Relaxed structures from a DFT study of these cases:
- RuO4 adsorbed on a full inhibitor layer of methanethiol (bound by MeSH → CH3S* + ½ H2; 6.1 per nm²) on bare Cu(111)
- the reaction RuO4 → RuO3* + O* at a full inhibitor layer of methanethiol (bound by MeSH → CH3S* + ½ H2; 6.1 per nm²) on bare Cu(111)
- the reaction [CH2S]H* + RuO4 → [CH2S]ORuO2(OH)* at a full inhibitor layer of methanethiol (bound by MeSH → CH3S* + ½ H2; 6.1 per nm²) on bare Cu(111)
- RuO4 adsorbed on a full inhibitor layer of methanethiol (bound by MeSH → CH3S* + ½ H2; 6.1 per nm²), less one molecule per cell, on bare Cu(111)
- the reaction RuO4 → RuO3* + O* at a full inhibitor layer of methanethiol (bound by MeSH → CH3S* + ½ H2; 6.1 per nm²), less one molecule per cell, on bare Cu(111)

They can include metastable forms and reference structures, such as a clean host or a free molecule. Learned potentials proposed many of the starting structures, and made any amorphous part.

A slab (C9Cu108H27O4RuS9), relaxed in r2SCAN+rVV10 with the first 54 atoms held:
158
Lattice="13.0813 0 0 -6.5407 11.3288 0 0 0 27.5" pbc="T T F"
Cu 2.907 0 6
Cu 7.267 0 6
Cu 11.628 0 6
Cu 0.727 1.259 6
Cu 5.087 1.259 6
Cu 9.448 1.259 6
Cu -1.454 2.518 6
Cu 2.907 2.518 6
Cu 7.267 2.518 6
Cu 0.727 3.776 6
Cu 5.087 3.776 6
Cu 9.448 3.776 6
Cu -1.454 5.035 6
Cu 2.907 5.035 6
Cu 7.267 5.035 6
Cu -3.634 6.294 6
Cu 0.727 6.294 6
Cu 5.087 6.294 6
Cu -1.454 7.553 6
Cu 2.907 7.553 6
Cu 7.267 7.553 6
Cu -3.634 8.811 6
Cu 0.727 8.811 6
Cu 5.087 8.811 6
Cu -5.814 10.07 6
Cu -1.453 10.07 6
Cu 2.907 10.07 6
Cu 1.454 0 8.055
Cu 5.814 0 8.055
Cu 10.174 0 8.055
Cu -0.727 1.259 8.055
Cu 3.634 1.259 8.055
Cu 7.994 1.259 8.055
Cu 1.454 2.518 8.055
Cu 5.814 2.518 8.055
Cu 10.174 2.518 8.055
Cu -0.727 3.776 8.055
Cu 3.634 3.776 8.055
Cu 7.994 3.776 8.055
Cu -2.907 5.035 8.055
Cu 1.454 5.035 8.055
Cu 5.814 5.035 8.055
Cu -0.727 6.294 8.055
Cu 3.634 6.294 8.055
Cu 7.994 6.294 8.055
Cu -2.907 7.553 8.055
Cu 1.454 7.553 8.055
Cu 5.814 7.553 8.055
Cu -5.087 8.811 8.055
Cu -0.727 8.811 8.055
Cu 3.634 8.811 8.055
Cu -2.907 10.07 8.055
Cu 1.454 10.07 8.055
Cu 5.814 10.07 8.055
Cu 10.893 1.25 10.122
Cu 2.172 1.257 10.112
Cu 6.528 1.255 10.129
Cu 0.003 2.511 10.087
Cu 4.364 2.512 10.078
Cu 8.724 2.505 10.086
Cu 2.168 3.767 10.129
Cu 6.531 3.765 10.131
Cu 10.886 3.757 10.113
Cu -0.006 5.031 10.112
Cu 4.343 5.025 10.111
Cu 8.703 5.036 10.119
Cu -2.181 6.279 10.088
Cu 2.178 6.289 10.082
Cu 6.543 6.283 10.081
Cu -0.014 7.548 10.125
Cu 4.348 7.547 10.105
Cu 8.705 7.535 10.121
Cu -2.195 8.8 10.111
Cu 2.158 8.81 10.12
Cu 6.541 8.802 10.117
Cu -4.357 10.06 10.083
Cu 0 10.063 10.082
Cu 4.355 10.065 10.089
Cu -2.196 11.323 10.114
Cu 2.161 11.312 10.112
Cu 6.525 11.312 10.115
Cu 0.744 1.225 12.125
Cu 9.446 1.197 12.136
Cu 2.935 2.515 12.144
Cu 11.632 2.496 12.146
Cu 9.446 3.821 12.137
Cu -1.431 4.986 12.122
Cu 0.73 6.308 12.138
Cu 5.095 6.291 12.107
Cu 2.918 7.575 12.14
Cu -3.639 8.776 12.149
Cu 5.114 8.757 12.119
Cu -5.787 10.05 12.146
Cu -1.447 10.07 12.106
Cu 2.894 10.053 12.146
Cu 2.902 0.03 12.162
Cu 7.225 0.023 12.171
Cu 11.657 0.005 12.178
Cu 5.066 1.22 12.153
Cu 7.281 2.511 12.156
Cu 0.745 3.799 12.179
Cu 5.067 3.81 12.151
Cu 2.915 5.014 12.167
Cu 7.223 5.007 12.177
Cu 9.45 6.285 12.155
Cu -1.453 7.597 12.158
Cu 7.248 7.553 12.18
Cu 0.695 8.797 12.181
S -0.026 2.547 13.936
S 8.839 2.518 13.885
S 2.168 6.239 13.928
S -2.146 6.342 13.882
S -4.27 10.093 13.948
S 4.336 10.082 13.882
S 4.594 2.514 13.955
S 7.068 6.279 14.038
S 0.545 10.092 14.023
H 5.022 7.274 14.895
H -1.511 9.183 14.933
H -1.566 10.968 14.862
H 0.151 5.332 14.967
H 4.953 5.489 14.959
H 2.696 1.559 15.122
H 2.62 3.341 15.096
C 5.581 6.366 15.113
C -0.948 10.101 15.088
H -6.129 11.106 15.126
C 3.27 2.478 15.23
H -1.638 3.852 15.197
H 6.904 9.322 15.231
H 9.555 0.162 15.323
H 7.15 3.436 15.342
C -5.539 10.203 15.277
H 7.179 1.647 15.403
C 7.784 2.552 15.386
C -1.107 2.918 15.38
C 0.97 5.894 15.42
H -3.485 7.665 15.389
H 11.259 2.106 15.491
C -2.889 6.76 15.506
C 3.756 10.714 15.5
H 9.556 5.932 15.811
H 2.973 7.231 15.767
O 0.476 7.016 16.011
H 3.317 9.882 16.045
H 4.622 11.105 16.034
H 1.584 5.273 16.079
H 5.934 6.397 16.144
H -0.574 10.148 16.111
H 3.764 2.513 16.201
H -2.064 6.911 16.202
H -5.005 10.243 16.226
H 8.446 2.591 16.25
H -0.468 2.997 16.259
O 3.082 7.525 16.693
O 1.171 9.581 17.416
Ru 1.395 7.897 17.464
O 1.088 6.938 18.821

A slab (C9Cu108H27O4RuS9), relaxed in r2SCAN+rVV10 with the first 54 atoms held:
158
Lattice="13.0813 0 0 -6.5407 11.3288 0 0 0 27.5" pbc="T T F"
Cu 2.907 0 6
Cu 7.267 0 6
Cu 11.628 0 6
Cu 0.727 1.259 6
Cu 5.087 1.259 6
Cu 9.448 1.259 6
Cu -1.454 2.518 6
Cu 2.907 2.518 6
Cu 7.267 2.518 6
Cu 0.727 3.776 6
Cu 5.087 3.776 6
Cu 9.448 3.776 6
Cu -1.454 5.035 6
Cu 2.907 5.035 6
Cu 7.267 5.035 6
Cu -3.634 6.294 6
Cu 0.727 6.294 6
Cu 5.087 6.294 6
Cu -1.454 7.553 6
Cu 2.907 7.553 6
Cu 7.267 7.553 6
Cu -3.634 8.811 6
Cu 0.727 8.811 6
Cu 5.087 8.811 6
Cu -5.814 10.07 6
Cu -1.453 10.07 6
Cu 2.907 10.07 6
Cu 1.454 0 8.055
Cu 5.814 0 8.055
Cu 10.174 0 8.055
Cu -0.727 1.259 8.055
Cu 3.634 1.259 8.055
Cu 7.994 1.259 8.055
Cu 1.454 2.518 8.055
Cu 5.814 2.518 8.055
Cu 10.174 2.518 8.055
Cu -0.727 3.776 8.055
Cu 3.634 3.776 8.055
Cu 7.994 3.776 8.055
Cu -2.907 5.035 8.055
Cu 1.454 5.035 8.055
Cu 5.814 5.035 8.055
Cu -0.727 6.294 8.055
Cu 3.634 6.294 8.055
Cu 7.994 6.294 8.055
Cu -2.907 7.553 8.055
Cu 1.454 7.553 8.055
Cu 5.814 7.553 8.055
Cu -5.087 8.811 8.055
Cu -0.727 8.811 8.055
Cu 3.634 8.811 8.055
Cu -2.907 10.07 8.055
Cu 1.454 10.07 8.055
Cu 5.814 10.07 8.055
Cu 4.348 0.003 10.126
Cu 2.166 1.247 10.102
Cu 6.527 1.258 10.13
Cu 10.9 1.25 10.116
Cu 0.003 2.512 10.085
Cu 4.363 2.511 10.077
Cu 8.721 2.505 10.09
Cu 2.165 3.776 10.116
Cu 6.529 3.765 10.132
Cu 10.888 3.757 10.112
Cu -0.005 5.035 10.11
Cu 4.346 5.014 10.121
Cu 8.707 5.032 10.124
Cu -2.183 6.281 10.087
Cu 2.178 6.292 10.082
Cu 6.543 6.278 10.081
Cu -0.014 7.549 10.124
Cu 4.349 7.542 10.102
Cu 8.706 7.533 10.121
Cu -2.193 8.803 10.114
Cu 2.16 8.811 10.119
Cu 6.54 8.799 10.118
Cu -4.357 10.055 10.082
Cu -0.002 10.066 10.081
Cu 4.355 10.063 10.088
Cu 2.161 11.313 10.113
Cu 6.525 11.309 10.117
Cu 0.733 1.221 12.132
Cu 9.472 1.192 12.121
Cu -1.43 2.496 12.15
Cu 2.906 2.515 12.089
Cu 9.471 3.816 12.147
Cu -1.425 4.994 12.114
Cu 0.73 6.312 12.14
Cu 5.09 6.278 12.103
Cu 2.917 7.572 12.135
Cu 5.108 8.75 12.118
Cu -3.638 8.777 12.149
Cu -5.79 10.044 12.145
Cu -1.447 10.082 12.11
Cu 2.895 0.039 12.16
Cu 7.227 0.028 12.167
Cu 11.658 0 12.178
Cu 5.043 1.243 12.181
Cu 7.275 2.511 12.155
Cu 0.737 3.804 12.175
Cu 5.047 3.787 12.18
Cu 2.91 5.006 12.168
Cu 7.224 5.006 12.179
Cu -3.628 6.285 12.16
Cu 7.245 7.549 12.177
Cu -1.455 7.601 12.162
Cu 0.695 8.798 12.172
Cu 2.898 10.049 12.151
S 8.79 2.542 13.856
S 2.169 6.227 13.929
S -2.14 6.344 13.889
S -4.269 10.097 13.942
S 4.341 10.086 13.891
S 0.031 2.543 13.953
S 4.93 2.516 14.041
S 7.1 6.287 14.04
S 0.544 10.083 14.01
H 2.792 3.357 14.853
H 5.027 7.258 14.863
H -1.543 9.215 14.895
H -1.516 11.003 14.908
H 2.885 1.58 14.971
H 0.177 5.257 14.957
H 4.996 5.472 14.961
C 3.432 2.513 15.105
H -1.719 3.764 15.115
C 5.603 6.366 15.103
C -0.938 10.098 15.088
H -6.123 11.098 15.138
H 6.924 9.312 15.241
H 9.583 0.223 15.298
C -1.156 2.855 15.327
C -5.526 10.198 15.282
H 11.247 2.008 15.398
H 7.494 3.826 15.42
C 0.993 5.818 15.416
H -3.461 7.717 15.368
C 8.066 2.902 15.498
C -2.867 6.814 15.506
C 3.687 10.695 15.491
H 7.418 2.072 15.775
H 9.577 5.998 15.842
H 2.986 7.184 15.768
O 0.488 6.916 16.043
H 3.122 9.89 15.954
H 3.781 2.6 16.135
H 1.621 5.186 16.051
H 5.946 6.423 16.136
H -0.554 10.081 16.108
H 4.539 10.967 16.114
H -0.574 2.963 16.242
H 8.886 3.009 16.208
H -2.036 6.98 16.189
H -4.983 10.241 16.226
O 3.099 7.473 16.695
O 1.142 9.477 17.447
Ru 1.414 7.799 17.487
O 1.156 6.828 18.845

A slab (C9Cu108H27O4RuS9, net moment 0.6 μB), relaxed in r2SCAN+rVV10 with the first 54 atoms held:
158
Lattice="13.0813 0 0 -6.5407 11.3288 0 0 0 27.5" pbc="T T F"
Cu 2.907 0 6
Cu 7.267 0 6
Cu 11.628 0 6
Cu 0.727 1.259 6
Cu 5.087 1.259 6
Cu 9.448 1.259 6
Cu -1.454 2.518 6
Cu 2.907 2.518 6
Cu 7.267 2.518 6
Cu 0.727 3.776 6
Cu 5.087 3.776 6
Cu 9.448 3.776 6
Cu -1.454 5.035 6
Cu 2.907 5.035 6
Cu 7.267 5.035 6
Cu -3.634 6.294 6
Cu 0.727 6.294 6
Cu 5.087 6.294 6
Cu -1.454 7.553 6
Cu 2.907 7.553 6
Cu 7.267 7.553 6
Cu -3.634 8.811 6
Cu 0.727 8.811 6
Cu 5.087 8.811 6
Cu -5.814 10.07 6
Cu -1.453 10.07 6
Cu 2.907 10.07 6
Cu 1.454 0 8.055
Cu 5.814 0 8.055
Cu 10.174 0 8.055
Cu -0.727 1.259 8.055
Cu 3.634 1.259 8.055
Cu 7.994 1.259 8.055
Cu 1.454 2.518 8.055
Cu 5.814 2.518 8.055
Cu 10.174 2.518 8.055
Cu -0.727 3.776 8.055
Cu 3.634 3.776 8.055
Cu 7.994 3.776 8.055
Cu -2.907 5.035 8.055
Cu 1.454 5.035 8.055
Cu 5.814 5.035 8.055
Cu -0.727 6.294 8.055
Cu 3.634 6.294 8.055
Cu 7.994 6.294 8.055
Cu -2.907 7.553 8.055
Cu 1.454 7.553 8.055
Cu 5.814 7.553 8.055
Cu -5.087 8.811 8.055
Cu -0.727 8.811 8.055
Cu 3.634 8.811 8.055
Cu -2.907 10.07 8.055
Cu 1.454 10.07 8.055
Cu 5.814 10.07 8.055
Cu 2.173 1.257 10.112
Cu 6.529 1.253 10.128
Cu 10.894 1.251 10.121
Cu 0.004 2.512 10.088
Cu 4.365 2.511 10.077
Cu 8.724 2.504 10.085
Cu 2.168 3.765 10.126
Cu 6.532 3.765 10.129
Cu 10.886 3.756 10.113
Cu -0.007 5.03 10.109
Cu 4.346 5.025 10.108
Cu 8.703 5.036 10.117
Cu -2.182 6.28 10.088
Cu 2.178 6.289 10.082
Cu 6.543 6.283 10.081
Cu -0.015 7.549 10.123
Cu 4.345 7.546 10.109
Cu 8.703 7.536 10.121
Cu -2.196 8.8 10.112
Cu 2.162 8.808 10.126
Cu 6.538 8.803 10.119
Cu -4.358 10.06 10.084
Cu 0.001 10.061 10.082
Cu 4.355 10.065 10.089
Cu -2.195 11.322 10.113
Cu 2.163 11.31 10.114
Cu 6.527 11.313 10.113
Cu 0.745 1.227 12.126
Cu 9.45 1.197 12.137
Cu -1.442 2.499 12.149
Cu 2.938 2.514 12.144
Cu 5.071 3.81 12.149
Cu 9.448 3.82 12.134
Cu -1.434 4.988 12.12
Cu 0.721 6.307 12.133
Cu 5.097 6.29 12.109
Cu 5.107 8.757 12.122
Cu -5.789 10.051 12.146
Cu -1.444 10.069 12.106
Cu 2.904 0.031 12.159
Cu 7.23 0.02 12.17
Cu 11.659 0.01 12.171
Cu 5.068 1.217 12.151
Cu 7.281 2.51 12.154
Cu 0.745 3.803 12.181
Cu 2.921 5.01 12.155
Cu 7.226 5.006 12.174
Cu 9.445 6.286 12.153
Cu -1.456 7.598 12.158
Cu 2.916 7.566 12.155
Cu 7.245 7.555 12.182
Cu -3.64 8.776 12.153
Cu 0.698 8.795 12.182
Cu 2.902 10.048 12.155
S -0.006 2.55 13.941
S 8.835 2.522 13.881
S 2.144 6.216 13.91
S -2.156 6.345 13.881
S -4.277 10.098 13.945
S 4.356 10.103 13.888
S 4.599 2.519 13.95
S 7.041 6.276 14.035
S 0.552 10.09 14.021
H 4.919 5.489 14.945
H 5.004 7.275 14.908
H -1.504 9.174 14.923
H -1.556 10.961 14.871
H 0.122 5.369 15.006
H 2.645 3.393 15.09
C 5.554 6.358 15.112
C -0.94 10.09 15.088
H 2.704 1.611 15.157
C 3.287 2.527 15.239
H -1.672 3.825 15.162
H 6.918 9.31 15.247
H -6.124 11.096 15.153
H 9.621 0.264 15.288
H 7.146 3.427 15.346
C -5.529 10.194 15.29
H 7.191 1.637 15.409
C 7.788 2.548 15.388
C -1.108 2.916 15.37
H -3.503 7.671 15.377
H 11.29 2.081 15.499
C 0.938 5.938 15.454
C -2.899 6.773 15.502
C 3.74 10.75 15.487
H 2.926 7.348 15.695
H 9.553 5.941 15.815
O 0.477 7.082 15.994
H 3.202 9.948 15.987
H 1.567 5.329 16.111
H 5.908 6.37 16.142
H -0.563 10.124 16.11
H 4.605 11.051 16.077
H 3.792 2.579 16.203
H 8.454 2.593 16.249
H -0.477 3.041 16.25
H -2.076 6.937 16.195
H -4.983 10.231 16.233
O 3.072 7.624 16.62
Ru 1.407 7.948 17.469
O 1.131 9.63 17.501
O 1.143 6.941 18.806

A slab (C8Cu108H24O4RuS8), relaxed in r2SCAN+rVV10 with the first 54 atoms held:
153
Lattice="13.0813 0 0 -6.5407 11.3288 0 0 0 22.5" pbc="T T F"
Cu 2.907 0 6
Cu 7.267 0 6
Cu 11.628 0 6
Cu 0.727 1.259 6
Cu 5.087 1.259 6
Cu 9.448 1.259 6
Cu -1.454 2.518 6
Cu 2.907 2.518 6
Cu 7.267 2.518 6
Cu 0.727 3.776 6
Cu 5.087 3.776 6
Cu 9.448 3.776 6
Cu -1.454 5.035 6
Cu 2.907 5.035 6
Cu 7.267 5.035 6
Cu -3.634 6.294 6
Cu 0.727 6.294 6
Cu 5.087 6.294 6
Cu -1.454 7.553 6
Cu 2.907 7.553 6
Cu 7.267 7.553 6
Cu -3.634 8.811 6
Cu 0.727 8.811 6
Cu 5.087 8.811 6
Cu -5.814 10.07 6
Cu -1.453 10.07 6
Cu 2.907 10.07 6
Cu 1.454 0 8.056
Cu 5.814 0 8.056
Cu 10.174 0 8.056
Cu -0.727 1.259 8.056
Cu 3.634 1.259 8.056
Cu 7.994 1.259 8.056
Cu 1.454 2.518 8.056
Cu 5.814 2.518 8.056
Cu 10.174 2.518 8.056
Cu -0.727 3.776 8.056
Cu 3.634 3.776 8.056
Cu 7.994 3.776 8.056
Cu -2.907 5.035 8.056
Cu 1.454 5.035 8.056
Cu 5.814 5.035 8.056
Cu -0.727 6.294 8.056
Cu 3.634 6.294 8.056
Cu 7.994 6.294 8.056
Cu -2.907 7.553 8.056
Cu 1.454 7.553 8.056
Cu 5.814 7.553 8.056
Cu -5.087 8.811 8.056
Cu -0.727 8.811 8.056
Cu 3.634 8.811 8.056
Cu -2.907 10.07 8.056
Cu 1.454 10.07 8.056
Cu 5.814 10.07 8.056
Cu 2.189 1.258 10.09
Cu 6.526 1.251 10.107
Cu 10.882 1.258 10.109
Cu -0.005 2.513 10.106
Cu 4.367 2.51 10.073
Cu 8.72 2.511 10.085
Cu 2.153 3.765 10.136
Cu 6.527 3.78 10.12
Cu 10.87 3.765 10.105
Cu -0.015 5 10.118
Cu 4.342 5.025 10.113
Cu 8.7 5.031 10.131
Cu -2.181 6.288 10.084
Cu 2.176 6.292 10.098
Cu 6.537 6.294 10.079
Cu -0.009 7.536 10.106
Cu 4.344 7.547 10.111
Cu 8.706 7.536 10.117
Cu -2.194 8.814 10.113
Cu 2.181 8.802 10.135
Cu 6.536 8.811 10.127
Cu -4.356 10.06 10.082
Cu 0.012 10.055 10.08
Cu 4.364 10.067 10.082
Cu -2.18 11.314 10.119
Cu 2.172 11.319 10.134
Cu 6.534 11.326 10.124
Cu 2.928 0.023 12.135
Cu 7.258 0.049 12.142
Cu 11.646 0.062 12.139
Cu 0.809 1.249 12.119
Cu 2.964 2.513 12.122
Cu 7.262 2.528 12.102
Cu 11.586 2.53 12.117
Cu -1.474 4.973 12.116
Cu 2.932 5.033 12.148
Cu 0.688 6.277 12.093
Cu 5.099 6.283 12.116
Cu 9.438 6.28 12.149
Cu -1.441 7.612 12.129
Cu -3.642 8.765 12.148
Cu 0.752 8.752 12.148
Cu 5.09 8.762 12.128
Cu 5.091 1.23 12.167
Cu 9.397 1.244 12.187
Cu 5.07 3.81 12.165
Cu 9.384 3.789 12.189
Cu 7.22 5.012 12.175
Cu 2.919 7.524 12.213
Cu 7.234 7.57 12.168
Cu -5.786 10.078 12.157
Cu -1.425 10.074 12.152
Cu 2.928 10.073 12.155
Cu 0.719 3.695 12.297
O 1.507 5.211 13.555
S -2.109 6.302 13.828
S 0.138 10.046 13.892
S -4.203 10.071 13.93
S 4.488 10.097 13.865
S -0.251 2.232 13.952
S 4.525 2.501 13.966
S 7.057 6.294 14.02
S 9.265 2.518 14.064
O 2.726 7.432 14.108
H 7.161 1.655 14.944
H 2.433 3.229 14.948
H 4.904 7.073 14.887
H 2.62 1.449 15.032
H 7.191 3.439 14.954
H -0.563 4.392 15.029
H 5.053 5.298 14.972
C 3.119 2.411 15.148
C 7.773 2.536 15.132
Ru 1.784 6.245 15.116
C 5.576 6.243 15.108
H -1.57 9.013 15.242
H 7.079 9.119 15.235
H -6.07 10.907 15.233
C -5.419 10.037 15.31
C 3.435 10.323 15.347
H 2.91 11.272 15.251
C -0.407 3.374 15.38
H 2.744 9.483 15.389
C -0.965 9.91 15.352
H -1.591 10.8 15.395
C -2.868 6.253 15.49
H 9.695 5.299 15.588
H -3.578 7.075 15.569
O 0.348 6.986 15.658
H -1.27 3.035 15.952
H 0.498 3.311 15.982
H 3.542 2.522 16.146
H 5.939 6.313 16.133
H 8.134 2.524 16.161
O 2.822 5.403 16.169
H -2.058 6.35 16.21
H -0.323 9.827 16.227
H -4.848 10.057 16.238
H 4.097 10.333 16.213

A slab (C8Cu108H24O4RuS8), relaxed in r2SCAN+rVV10 with the first 54 atoms held:
153
Lattice="13.0813 0 0 -6.5407 11.3288 0 0 0 22.5" pbc="T T F"
Cu 2.907 0 6
Cu 7.267 0 6
Cu 11.628 0 6
Cu 0.727 1.259 6
Cu 5.087 1.259 6
Cu 9.448 1.259 6
Cu -1.454 2.518 6
Cu 2.907 2.518 6
Cu 7.267 2.518 6
Cu 0.727 3.776 6
Cu 5.087 3.776 6
Cu 9.448 3.776 6
Cu -1.454 5.035 6
Cu 2.907 5.035 6
Cu 7.267 5.035 6
Cu -3.634 6.294 6
Cu 0.727 6.294 6
Cu 5.087 6.294 6
Cu -1.454 7.553 6
Cu 2.907 7.553 6
Cu 7.267 7.553 6
Cu -3.634 8.811 6
Cu 0.727 8.811 6
Cu 5.087 8.811 6
Cu -5.814 10.07 6
Cu -1.453 10.07 6
Cu 2.907 10.07 6
Cu 1.454 0 8.056
Cu 5.814 0 8.056
Cu 10.174 0 8.056
Cu -0.727 1.259 8.056
Cu 3.634 1.259 8.056
Cu 7.994 1.259 8.056
Cu 1.454 2.518 8.056
Cu 5.814 2.518 8.056
Cu 10.174 2.518 8.056
Cu -0.727 3.776 8.056
Cu 3.634 3.776 8.056
Cu 7.994 3.776 8.056
Cu -2.907 5.035 8.056
Cu 1.454 5.035 8.056
Cu 5.814 5.035 8.056
Cu -0.727 6.294 8.056
Cu 3.634 6.294 8.056
Cu 7.994 6.294 8.056
Cu -2.907 7.553 8.056
Cu 1.454 7.553 8.056
Cu 5.814 7.553 8.056
Cu -5.087 8.811 8.056
Cu -0.727 8.811 8.056
Cu 3.634 8.811 8.056
Cu -2.907 10.07 8.056
Cu 1.454 10.07 8.056
Cu 5.814 10.07 8.056
Cu 4.346 0 10.128
Cu 13.068 0.001 10.113
Cu 2.156 1.237 10.126
Cu 6.527 1.265 10.123
Cu 10.887 1.256 10.118
Cu -0.003 2.51 10.114
Cu 4.347 2.515 10.079
Cu 8.709 2.498 10.084
Cu 2.165 3.752 10.11
Cu 6.555 3.773 10.126
Cu 10.898 3.752 10.103
Cu -0.01 5.014 10.098
Cu 4.36 5.012 10.104
Cu 8.715 5.045 10.118
Cu -2.176 6.296 10.094
Cu 2.176 6.292 10.095
Cu 6.544 6.284 10.074
Cu -0.01 7.55 10.109
Cu 4.343 7.539 10.106
Cu 8.721 7.543 10.139
Cu -2.193 8.819 10.119
Cu 2.184 8.795 10.129
Cu 6.531 8.788 10.116
Cu -4.359 10.057 10.084
Cu 0 10.066 10.088
Cu 4.36 10.058 10.077
Cu 2.178 11.317 10.125
Cu 11.612 0.009 12.124
Cu 7.276 0.063 12.124
Cu 2.862 2.457 12.132
Cu 5.14 3.793 12.146
Cu 9.434 3.762 12.09
Cu -1.462 4.96 12.11
Cu 2.961 5.003 12.101
Cu 0.686 6.3 12.091
Cu 5.106 6.264 12.092
Cu 5.08 8.738 12.133
Cu 0.775 8.764 12.14
Cu -1.481 10.115 12.143
Cu 2.923 10.064 12.15
Cu 7.255 10.061 12.09
Cu 2.852 0.001 12.184
Cu 0.713 1.245 12.204
Cu 5.061 1.306 12.158
Cu 9.473 1.281 12.187
Cu -1.465 2.535 12.187
Cu 7.276 2.566 12.194
Cu 0.708 3.728 12.182
Cu 7.271 5.041 12.18
Cu -3.606 6.279 12.184
Cu 2.921 7.499 12.225
Cu -1.442 7.625 12.158
Cu 7.234 7.569 12.171
Cu -3.68 8.794 12.181
O 1.501 5.117 13.463
S 0.025 10.037 13.809
S 4.195 2.779 13.916
S -2.048 6.324 13.867
S 4.456 10.033 13.884
S 7.233 6.322 14.037
S -0.424 1.842 14.076
S 8.423 1.998 14.062
O 2.786 7.266 14.116
S -3.757 10.063 14.053
H 10.301 3.311 14.884
H 8.772 4.251 14.903
H 5.053 7.069 14.853
H -5.889 10.846 14.946
H 5.243 5.301 14.987
H 7.314 9.061 14.973
H 1.382 3.091 15.128
C 9.232 3.282 15.096
Ru 1.925 5.986 15.087
C 5.741 6.262 15.104
C -5.235 9.997 15.141
H 4.319 0.739 15.195
H 5.9 1.591 15.153
H -0.158 3.999 15.172
H 2.719 11.035 15.221
C 4.821 1.704 15.261
C 0.306 3.019 15.277
H 2.707 9.232 15.311
C 3.32 10.131 15.319
H -3.173 7.794 15.39
C -2.668 6.835 15.509
C -0.351 9.759 15.578
H -1.433 9.797 15.699
O 0.526 6.643 15.813
H 0.039 8.779 15.848
H -3.366 6.081 15.865
O 3.042 5.052 15.965
H 9.068 2.991 16.134
H 6.087 6.37 16.132
H 0.133 10.551 16.146
H 4.574 2.209 16.194
H -1.799 6.913 16.158
H -4.865 10.038 16.166
H 3.942 10.174 16.213
H 0.093 2.612 16.265
